Relaxed structures: amorphous Co82B13Fe5

A learned potential made each cell by melting and quenching, and DFT then relaxed it at 0 K.

A cell of the glass, with its volume free (B13Co81Fe5), relaxed in r2SCAN:
99
Lattice="10.0366 0 0 0 10.0366 0 0 0 10.0366" pbc="T T T"
Fe 4.708 1.594 0.222
Co 7.756 5.167 0.204
Co 0.909 7.584 0.286
B 9.87 5.637 0.385
Co 1.247 4.026 0.478
Co 4.555 7.597 0.558
Co 3.702 3.657 0.705
Co 2.769 5.917 0.793
B 0.783 2.034 0.904
Co 8.981 3.121 0.864
Fe 7.038 1.398 1.239
Co 6.33 3.706 1.189
Co 8.717 7.15 1.21
Fe 6.321 9.02 1.316
Co 1.595 0.146 1.365
Co 9.327 0.8 1.572
Co 6.514 6.291 1.768
B 8.371 9.108 1.765
Co 4.088 9.859 1.933
Co 2.521 8.057 1.997
Co 0.782 6.052 2.205
Co 2.532 2.034 2.299
Co 4.632 5.143 2.346
Co 4.922 2.385 2.441
Co 0.183 8.639 2.415
Co 8.485 4.915 2.552
Co 0.416 3.391 2.66
B 5.775 0.648 2.804
Co 2.526 4.322 2.811
Co 4.812 7.461 2.924
B 2.801 6.352 2.987
Co 8.132 2.51 3.144
Co 7.448 7.937 3.119
B 2.217 9.784 3.253
Co 7.766 0.189 3.362
Co 0.378 1.084 3.61
Co 6.452 4.13 3.586
Co 9.19 6.705 3.879
Co 3.73 0.938 4.123
Co 1.414 7.441 4.2
Co 5.662 9.31 4.201
Co 4.174 3.526 4.279
Co 6.443 6.332 4.416
Co 3.423 8.51 4.447
Co 6.141 1.772 4.528
Fe 1.129 5.114 4.602
Co 9.577 9.014 4.578
Fe 3.979 5.945 4.73
Co 9.685 3.142 4.792
Co 2.054 2.616 4.9
B 7.559 3.097 5.171
Co 8.342 5.025 5.219
Co 1.639 9.955 5.194
Co 8.33 1.091 5.434
Co 7.591 8.484 5.419
B 4.385 9.937 5.765
Co 5.904 4.26 5.928
Co 5.164 7.717 5.957
B 1.312 8.226 6.061
B 2.932 0.928 6.202
Co 4.473 2.151 6.167
Co 9.839 6.823 6.227
Co 3.391 4.326 6.347
Co 0.367 1.642 6.404
Co 6.207 0.078 6.508
Co 2.334 6.434 6.508
Co 7.142 6.548 6.734
Co 0.842 4.25 6.813
Co 3.141 8.772 6.919
Co 9.678 9.317 6.868
Co 6.607 2.252 7.049
Co 8.652 3.238 6.964
B 8.827 5.348 7.201
Co 2.433 2.558 7.455
Co 4.835 5.89 7.453
Co 7.481 8.615 7.736
Co 1.725 0.357 7.764
Co 8.436 0.895 7.862
Co 4.184 0.715 8.078
Co 6.892 4.744 8.134
Co 1.12 8.085 8.099
Co 5.111 8.473 8.269
Co 4.884 3.25 8.376
Co 1.087 5.827 8.645
Co 0.228 2.305 8.742
Co 2.941 4.535 8.686
Co 8.943 6.886 8.684
Co 3.205 6.988 8.758
Co 9.359 4.391 8.871
Co 6.452 0.421 9.061
Co 7.364 2.732 9.22
Co 6.697 7.181 9.454
Co 0.368 10.015 9.497
Co 2.858 9.226 9.624
Co 2.399 1.806 9.672
B 8.609 1.237 9.81
Co 5.132 5.368 9.836
Co 8.362 9.106 9.815
B 4.818 9.554 9.965

A cell of the glass, with its volume free (B13Co83Fe5), relaxed in r2SCAN:
101
Lattice="10.1236 0 0 0 10.1236 0 0 0 10.1236" pbc="T T T"
Co 7.621 7.493 0.346
Co 9.426 9.037 0.336
Co 4.171 2.563 0.417
Co 3.068 0.249 0.645
Co 6.44 3.693 0.622
B 6.287 5.767 0.638
Co 5.505 9.418 0.662
Co 0.474 4.292 0.909
Co 8.302 5.049 0.906
Co 9.966 6.667 0.924
Fe 3.664 8.03 0.93
Co 8.911 2.618 0.995
B 8.717 0.623 1.147
Co 2.107 6.148 1.146
Co 6.669 1.402 1.204
Co 1.415 8.525 1.395
Co 4.426 5.475 1.513
Co 0.71 0.798 1.606
B 2.554 1.87 1.616
Co 2.629 3.834 2.044
Co 5.906 7.372 2.003
Co 7.468 9.348 1.984
Co 4.402 0.97 2.387
Co 5.094 3.153 2.444
Co 8.384 7.187 2.582
Co 0.34 2.857 2.854
Co 7.746 3.195 2.929
Co 6.591 5.247 2.875
Co 9.398 4.974 2.995
Co 9.92 9.09 2.963
B 2.625 5.572 3.072
Co 0.838 6.77 3.119
Co 3.164 7.521 3.101
Co 2.478 9.753 3.074
Co 8.851 1.076 3.267
Co 5.183 9.078 3.318
Co 6.503 1.11 3.516
B 0.723 0.677 3.741
Fe 2.543 2.087 3.673
B 6.087 3.532 4.071
Co 5.031 6.659 4.145
Fe 4.032 4.372 4.182
Co 1.44 4.29 4.342
Co 7.723 8.97 4.331
B 3.932 0.417 4.373
B 9.477 7.801 4.397
Co 7.98 6.327 4.681
Co 4.736 2.153 4.802
Co 2.64 6.246 5.044
Co 1.319 8.266 4.953
B 7.934 0.769 5.13
Fe 8.873 3.935 5.111
Co 0.351 2.193 5.21
Co 0.153 5.979 5.221
Co 3.695 8.741 5.22
Co 2.036 0.485 5.338
Co 5.755 0.016 5.424
Co 7.033 2.524 5.445
Co 6.318 4.988 5.412
Co 9.756 9.969 5.423
Co 6.253 7.743 5.796
Co 2.656 2.821 5.944
B 4.34 5.554 5.897
Co 8.908 7.707 6.35
Co 4.884 3.566 6.698
B 7.335 6.168 6.809
Co 7.658 9.766 6.803
Co 3.824 0.729 6.861
Co 0.812 3.914 6.922
Co 8.835 1.8 7.022
Co 3.656 7.405 6.997
Fe 1.223 6.854 7.105
Co 9.14 5.364 7.175
Co 1.83 9.215 7.193
Co 6.19 1.434 7.294
Co 2.951 4.986 7.325
Co 7.217 3.849 7.443
Co 5.453 6.028 7.44
Co 1.152 1.459 7.505
Co 5.414 9.084 7.593
Co 9.661 9.354 7.958
Co 7.279 7.828 8.106
Co 3.328 2.74 8.263
B 5.434 2.81 8.674
B 2.878 0.855 8.752
Co 9.349 7.105 8.781
Co 3.517 8.983 8.835
Co 9.298 3.669 8.935
Co 0.887 5.343 8.96
Co 7.384 5.572 8.97
Co 3.283 6.476 9.112
Co 4.955 0.865 9.186
Co 7.367 2.19 9.159
Co 4.976 4.657 9.187
Co 9.508 1.213 9.338
Co 1.392 7.748 9.356
Co 7.37 9.923 9.356
Co 1.251 10.005 9.45
Co 5.421 7.256 9.558
Co 2.766 4.356 9.882
Co 1.542 2.332 9.95

A cell of the glass, with its volume free (B13Co81Fe5), relaxed in r2SCAN:
99
Lattice="10.0555 0 0 0 10.0555 0 0 0 10.0555" pbc="T T T"
Co 9.807 5.622 0.006
Co 5.726 5.623 0.413
Co 1.849 8.442 0.394
Co 7.634 4.15 0.513
B 2.603 0.238 0.671
Co 1.947 6.034 0.984
Co 6.02 0.344 1.144
Co 8.079 1.65 1.092
Co 9.817 3.5 1.137
Co 3.747 4.138 1.062
Fe 0.173 0.055 1.182
Co 1.592 1.989 1.167
Co 8.005 6.632 1.187
Co 4.073 8.867 1.313
Co 3.91 1.67 1.365
Co 0.129 7.35 1.648
Co 8.117 9.055 1.611
Co 5.988 7.675 2.024
Co 5.778 3.01 2.19
Co 1.749 4.141 2.3
Co 4.025 6.398 2.292
B 2.358 7.806 2.374
Co 6.734 5.251 2.537
Co 9.499 5.316 2.63
Co 2.37 9.848 2.614
B 6.845 1.339 2.685
Co 8.05 3.279 2.82
Co 8.749 0.808 3.326
Co 4.816 0.891 3.295
Co 2.735 2.253 3.323
Co 0.11 8.761 3.269
Co 1.672 6.216 3.39
Co 4.272 4.411 3.476
Co 7.975 7.399 3.498
Co 6.68 9.487 3.521
Co 0.253 2.906 3.678
Co 4.323 8.498 3.729
Co 0.875 0.618 4.173
Co 5.795 6.453 4.22
Co 6.834 1.864 4.598
Co 6.309 4.055 4.59
B 8.487 3.084 4.728
Co 2.311 4.26 4.713
Co 8.342 5.143 4.654
Co 9.942 6.806 4.662
Co 1.965 8.259 4.722
Co 3.163 0.306 4.843
Co 3.523 6.369 4.828
B 7.458 0.124 5.242
Co 4.317 2.516 5.186
Co 9.027 9.093 5.286
Co 5.342 0.316 5.601
Co 1.831 2.153 5.554
Co 6.503 8.272 5.649
Co 9.256 1.493 5.69
B 8.286 7.235 5.794
Fe 0.106 3.855 5.953
Co 1.462 5.972 6.144
B 5.071 6.772 6.079
Co 3.94 8.459 6.22
Co 4.861 4.616 6.276
Co 6.92 5.887 6.423
Co 1.442 9.893 6.502
Co 7.695 3.399 6.562
Co 10.05 7.844 6.946
B 2.042 7.853 6.91
Co 7.333 0.835 7.102
Co 2.755 3.806 7.075
Co 9.192 5.732 7.08
Co 3.372 1.05 7.16
Fe 3.393 6.239 7.376
Co 5.323 2.287 7.512
B 9.019 2.097 7.586
Co 1.013 2.264 7.674
Co 7.759 8.245 7.694
Co 5.542 9.489 7.714
Co 9.574 0.054 7.817
B 0.98 4.772 7.758
Fe 5.54 6.826 8.098
Co 6.47 4.398 8.323
B 1.208 8.692 8.336
Co 3.311 8.607 8.476
Co 9.28 3.934 8.564
Co 1.413 6.617 8.657
Co 4.232 4.56 8.806
Co 7.537 2.372 8.919
Co 1.71 0.441 9.017
B 6.144 0.923 9.036
Fe 7.779 6.178 8.95
Co 3.124 2.471 9.195
Co 4.251 0.449 9.437
Co 7.86 10.027 9.44
Co 9.614 8.162 9.506
Co 9.822 1.795 9.591
Co 1.6 4.126 9.576
Co 5.763 8.455 9.772
Co 3.747 6.742 9.863
B 7.677 8.09 9.88
Co 5.468 2.732 9.967

A cell of the glass, with its volume free (B13Co83Fe5), relaxed in r2SCAN:
101
Lattice="10.1111 0 0 0 10.1111 0 0 0 10.1111" pbc="T T T"
Co 8.27 0.353 0.013
Co 7.595 2.724 0.105
Co 9.48 4.199 0.069
Co 6.957 5.043 0.15
B 5.02 9.715 0.087
Co 4.471 5.294 0.234
Co 3.68 3 0.292
Co 1.827 8.336 0.347
B 3.699 7.26 0.368
Co 5.693 7.367 0.696
Co 9.574 8.533 1.084
Co 9.506 2.022 1.235
Co 1.868 4.782 1.169
Co 1.839 2.084 1.342
Co 8.785 5.956 1.412
Co 5.662 3.287 1.458
Co 6.528 9.458 1.469
B 2.198 10.066 1.532
Co 3.925 8.922 1.551
Co 4.665 0.991 1.818
Co 0.807 6.785 1.911
Co 7.064 1.547 2.059
Co 6.048 5.575 2.22
Co 3.565 6.7 2.247
B 8.57 10.072 2.173
Co 7.886 3.925 2.252
Co 3.847 4.402 2.355
Co 0.459 0.238 2.529
Co 7.761 7.67 2.477
B 3.704 2.473 2.599
Co 0.066 4.073 2.558
B 0.683 2.105 3.044
Co 1.989 8.489 3.03
Co 5.568 7.719 3.267
Co 2.709 0.881 3.391
Co 8.826 1.841 3.501
Co 1.91 5.634 3.544
Co 2.076 3.358 3.556
Co 9.425 6.024 3.726
Co 9.74 8.42 3.699
Co 7.356 9.804 3.78
Fe 5.428 1.206 4.016
Co 6.361 3.374 4.021
Co 4.198 9.339 4.133
Co 4.619 5.504 4.165
Co 7.028 5.559 4.433
Co 4.096 3.123 4.564
Co 8.653 3.829 4.639
Co 3.262 7.282 4.706
Co 7.728 7.662 4.861
Co 9.571 0.271 5.019
Co 1.208 1.745 5.075
Co 1.704 9.401 5.244
Co 0.652 4.302 5.284
Co 1.06 6.927 5.318
Co 7.465 1.533 5.467
Co 2.844 4.935 5.693
Fe 5.479 7.226 5.683
B 7.941 9.434 5.738
Co 3.49 1.113 5.862
Co 5.977 9.668 5.896
Fe 9.019 5.951 6.084
Co 5.222 4.798 6.335
Co 9.691 8.432 6.316
Co 5.52 2.342 6.429
Co 9.409 2.354 6.423
B 3.653 3.229 6.505
Co 3.664 8.883 6.454
Co 7.412 3.917 6.616
B 6.958 5.966 6.568
Co 1.707 2.838 7.087
Co 3.623 6.714 7.15
Co 0.477 0.456 7.281
Co 1.299 5.725 7.344
Co 7.459 7.872 7.259
Co 8.335 0.119 7.494
B 5.404 8.388 7.481
Co 9.773 4.226 7.657
Co 2.544 0.208 7.849
B 9.648 6.98 7.77
Fe 1.576 8.104 7.797
Co 5.006 0.366 7.862
Co 7.158 1.883 8.037
Co 3.526 4.581 8.112
Co 3.748 2.232 8.255
Co 8.094 5.735 8.341
Fe 5.668 6.421 8.412
B 8.023 3.728 8.588
Co 5.706 3.746 8.73
Co 9.598 8.75 8.806
Co 9.651 2.098 8.851
Co 4.002 8.469 8.957
Co 6.565 9.171 9.023
B 1.776 1.799 9.092
Co 1.526 3.827 9.22
Co 2.484 6.291 9.319
Co 0.182 6.445 9.622
Co 5.696 1.454 9.859
Co 7.881 7.492 9.932
Co 3.231 0.551 10.004
Co 0.706 0.348 10.06
